Relaxed structures: I4/mmm In(101) on P42/mnm V8N(100)

5 cells of In(101) on 2 of V8N(100), with [1-3-1] along [001]; the film is strained by +4.5% and +2.9% in the plane and −6.2% along its normal. The learned potential PET-MAD placed the film on the substrate, for up to three pairs of terminations. DFT then relaxed up to 6 Å on each side of the interface, with the rest of the substrate held and the rest of the film rigid, and the same atoms of each slab alone.

The interface (In25N6V48), relaxed in r2SCAN+rVV10:
79
Lattice="-5.9077 0 0 -2.9538 -8.6726 0 0 0 38.4" pbc="T T F"
V -7.387 -7.615 7.244
V -4.433 -7.615 7.244
V -5.911 -5.462 7.286
V -2.957 -5.462 7.286
N -4.435 -4.228 7.811
N -1.481 -4.228 7.811
V -5.91 -3.414 8.919
V -2.956 -3.414 8.919
V -4.436 -1.101 8.916
V -1.482 -1.101 8.916
V -5.909 -7.652 9.129
V -2.955 -7.652 9.129
V -7.385 -5.615 9.309
V -4.431 -5.615 9.309
V -5.908 -1.339 10.876
V -2.954 -1.339 10.876
V -4.43 -3.315 11.142
V -1.476 -3.315 11.142
V -7.385 -7.681 11.305
V -4.431 -7.681 11.305
V -5.908 -5.413 11.284
V -2.954 -5.413 11.284
N -2.954 0 12.258
N 0 0 12.258
V -4.431 -0.978 13.236
V -1.477 -0.978 13.236
V -5.908 -3.236 13.253
V -2.954 -3.236 13.253
V -7.385 -5.332 13.358
V -4.431 -5.332 13.358
V -5.908 -7.311 13.62
V -2.954 -7.311 13.62
V -4.427 -2.977 15.205
V -1.47 -2.977 15.204
V -5.904 -0.967 15.512
V -2.951 -0.963 15.504
V -7.384 -7.536 15.609
V -4.434 -7.537 15.609
V -5.898 -5.329 15.638
V -2.943 -5.33 15.63
N -7.387 -4.363 16.571
N -4.432 -4.368 16.574
V -5.906 -3.248 17.408
V -2.956 -3.232 17.385
V -5.908 -7.584 17.603
V -2.957 -7.592 17.585
V -4.44 -1.09 17.621
V -1.48 -1.093 17.623
V -7.374 -5.553 18.083
V -4.374 -5.543 18.095
V -1.67 -3.451 19.49
V -4.533 -3.437 19.506
V -5.923 -1.596 19.685
V -2.948 -1.564 19.666
In -7.404 -7.936 19.993
In -4.435 -7.921 19.992
In -5.994 -5.462 20.711
In -3.04 -5.449 20.968
In -4.466 -1.849 22.137
In -1.443 -1.946 22.169
In -2.971 -7.623 23.202
In -5.907 -8.367 23.722
In -5.946 -5.103 23.658
In -3.029 -3.943 23.715
In -7.907 -8.606 26.197
In -4.953 -6.872 26.197
In -1.999 -5.137 26.197
In -4.953 -3.403 26.197
In -1.999 -1.668 26.197
In -3.98 -8.614 28.686
In -6.934 -6.879 28.686
In -3.98 -5.145 28.686
In -6.934 -3.41 28.686
In -3.98 -1.675 28.686
In -5.963 -8.629 31.298
In -3.01 -6.895 31.298
In -5.963 -5.16 31.298
In -3.01 -3.426 31.298
In -5.963 -1.691 31.298

The strained slab of I4/mmm In(101) alone (In25), relaxed in r2SCAN+rVV10:
25
Lattice="-5.9077 0 0 -2.9538 -8.6726 0 0 0 24" pbc="T T F"
In -6.805 -7.197 6.902
In -3.851 -5.462 6.902
In -6.805 -3.728 6.902
In -3.851 -1.993 6.902
In -0.897 -0.259 6.902
In -2.885 -7.217 9.512
In -5.839 -5.483 9.512
In -2.885 -3.748 9.512
In -5.839 -2.014 9.512
In -2.885 -0.279 9.512
In -4.868 -7.229 11.997
In -1.914 -5.495 11.997
In -4.868 -3.76 11.997
In -1.914 -2.026 11.997
In -4.868 -0.291 11.997
In -6.849 -7.237 14.486
In -3.895 -5.502 14.486
In -6.849 -3.767 14.486
In -3.895 -2.033 14.486
In -0.941 -0.298 14.486
In -2.925 -7.252 17.098
In -5.878 -5.518 17.098
In -2.925 -3.783 17.098
In -5.878 -2.049 17.098
In -2.925 -0.314 17.098

The interface (In25N6V48), relaxed in r2SCAN+rVV10:
79
Lattice="-5.9077 0 0 -2.9538 -8.6726 0 0 0 38.4" pbc="T T F"
V -5.913 -1.498 7.462
V -2.96 -1.498 7.462
V -5.91 -5.374 7.947
V -2.956 -5.374 7.947
V -4.432 -3.303 7.875
V -1.478 -3.303 7.875
V -7.387 -7.516 8.102
V -4.433 -7.516 8.102
N -5.912 -0.054 8.697
N -2.958 -0.054 8.697
V -4.434 -0.99 9.784
V -1.48 -0.99 9.784
V -5.908 -3.197 9.881
V -2.954 -3.197 9.881
V -7.386 -5.321 9.97
V -4.432 -5.321 9.97
V -5.909 -7.369 10.172
V -2.955 -7.369 10.172
V -4.431 -2.964 11.829
V -1.477 -2.964 11.829
V -5.906 -0.988 12.051
V -2.952 -0.988 12.051
V -7.385 -7.572 12.168
V -4.431 -7.572 12.168
V -5.908 -5.314 12.185
V -2.954 -5.314 12.185
N -4.431 -4.336 13.163
N -1.477 -4.336 13.163
V -5.908 -3.361 14.145
V -2.954 -3.36 14.142
V -4.426 -1.109 14.165
V -1.473 -1.1 14.17
V -5.908 -7.691 14.274
V -2.951 -7.694 14.275
V -7.383 -5.691 14.526
V -4.431 -5.709 14.496
V -5.911 -1.357 16.152
V -2.94 -1.358 16.152
V -2.909 -5.468 16.442
V -4.427 -3.349 16.37
V -1.476 -3.35 16.422
V -7.386 -7.707 16.532
V -4.428 -7.722 16.51
V -5.94 -5.458 16.454
N -5.894 -8.671 17.572
N -0.014 0 17.578
V -4.406 -5.429 18.212
V -4.429 -1.094 18.259
V -1.481 -1.123 18.37
V -7.375 -5.358 18.635
V -5.846 -3.301 18.559
V -3.016 -3.306 18.555
V -5.866 -7.297 18.887
V -3.003 -7.296 18.894
In -4.788 -5.227 20.814
In -4.473 -1.987 20.835
In -1.503 -3.199 20.873
In -4.459 -8.585 21.008
In -7.411 -7.249 21.185
In -3.544 -3.697 23.288
In -6.564 -5.265 23.378
In -6.479 -1.821 23.388
In -3.537 -0.284 23.438
In -3.567 -7.005 23.459
In -5.526 -6.996 25.875
In -2.572 -5.262 25.875
In -5.526 -3.527 25.875
In -2.572 -1.793 25.875
In -5.526 -0.058 25.875
In -7.507 -6.989 28.364
In -4.553 -5.254 28.364
In -1.6 -3.52 28.364
In -4.553 -1.785 28.364
In -1.6 -0.051 28.364
In -3.583 -6.973 30.976
In -6.537 -5.239 30.976
In -3.583 -3.504 30.976
In -0.629 -1.77 30.976
In -3.583 -0.035 30.976

The interface (In25N6V48), relaxed in r2SCAN+rVV10:
79
Lattice="-5.9077 0 0 -2.9538 -8.6726 0 0 0 38.4" pbc="T T F"
V -5.915 -7.437 6.986
V -2.961 -7.437 6.986
V -7.381 -5.486 7.077
V -4.427 -5.486 7.077
V -5.911 -1.244 8.428
V -2.958 -1.244 8.428
V -4.43 -3.234 8.802
V -1.476 -3.234 8.802
V -7.387 -7.575 8.98
V -4.433 -7.575 8.98
V -5.908 -5.41 8.982
V -2.954 -5.41 8.982
N -5.911 -0.041 9.889
N -2.957 -0.041 9.889
V -5.906 -3.175 10.859
V -2.952 -3.175 10.859
V -4.434 -0.99 10.859
V -1.48 -0.99 10.859
V -7.384 -5.297 11.031
V -4.431 -5.297 11.031
V -5.909 -7.334 11.257
V -2.956 -7.334 11.257
V -4.431 -2.975 12.855
V -1.477 -2.975 12.855
V -5.908 -0.995 13.117
V -2.954 -0.995 13.117
V -7.385 -7.572 13.222
V -4.431 -7.572 13.222
V -5.908 -5.314 13.239
V -2.954 -5.314 13.239
N -4.43 -4.324 14.213
N -1.476 -4.327 14.21
V -5.911 -3.37 15.204
V -2.952 -3.373 15.206
V -4.424 -1.106 15.204
V -1.471 -1.107 15.207
V -5.907 -7.695 15.298
V -2.954 -7.692 15.301
V -7.383 -5.697 15.55
V -4.434 -5.694 15.552
V -5.911 -1.368 17.183
V -2.941 -1.38 17.186
V -2.954 -5.457 17.446
V -4.436 -3.365 17.447
V -7.392 -7.751 17.509
V -4.421 -7.752 17.528
V -5.921 -5.468 17.467
V -1.476 -3.368 17.468
N -5.894 -8.591 18.551
N -2.959 -8.586 18.603
V -4.424 -0.988 19.288
V -1.45 -0.997 19.355
V -5.844 -3.107 19.54
V -3.051 -3.133 19.523
In -4.43 -5.587 19.828
In -7.408 -5.535 19.864
In -5.974 -7.892 21.159
In -1.472 -3.006 21.88
In -4.541 -2.076 21.865
In -3.492 -6.595 22.571
In -6.428 -5.337 23.738
In -7.18 -8.402 23.848
In -1.287 -0.784 23.83
In -3.529 -3.875 24.002
In -5.546 -7.333 26.401
In -2.592 -5.598 26.401
In -5.546 -3.864 26.401
In -2.592 -2.129 26.401
In -5.546 -0.395 26.401
In -7.527 -7.326 28.89
In -4.573 -5.591 28.89
In -1.619 -3.857 28.89
In -4.573 -2.122 28.89
In -1.619 -0.388 28.89
In -3.603 -7.31 31.501
In -6.557 -5.575 31.501
In -3.603 -3.841 31.501
In -6.557 -2.106 31.501
In -3.603 -0.372 31.501
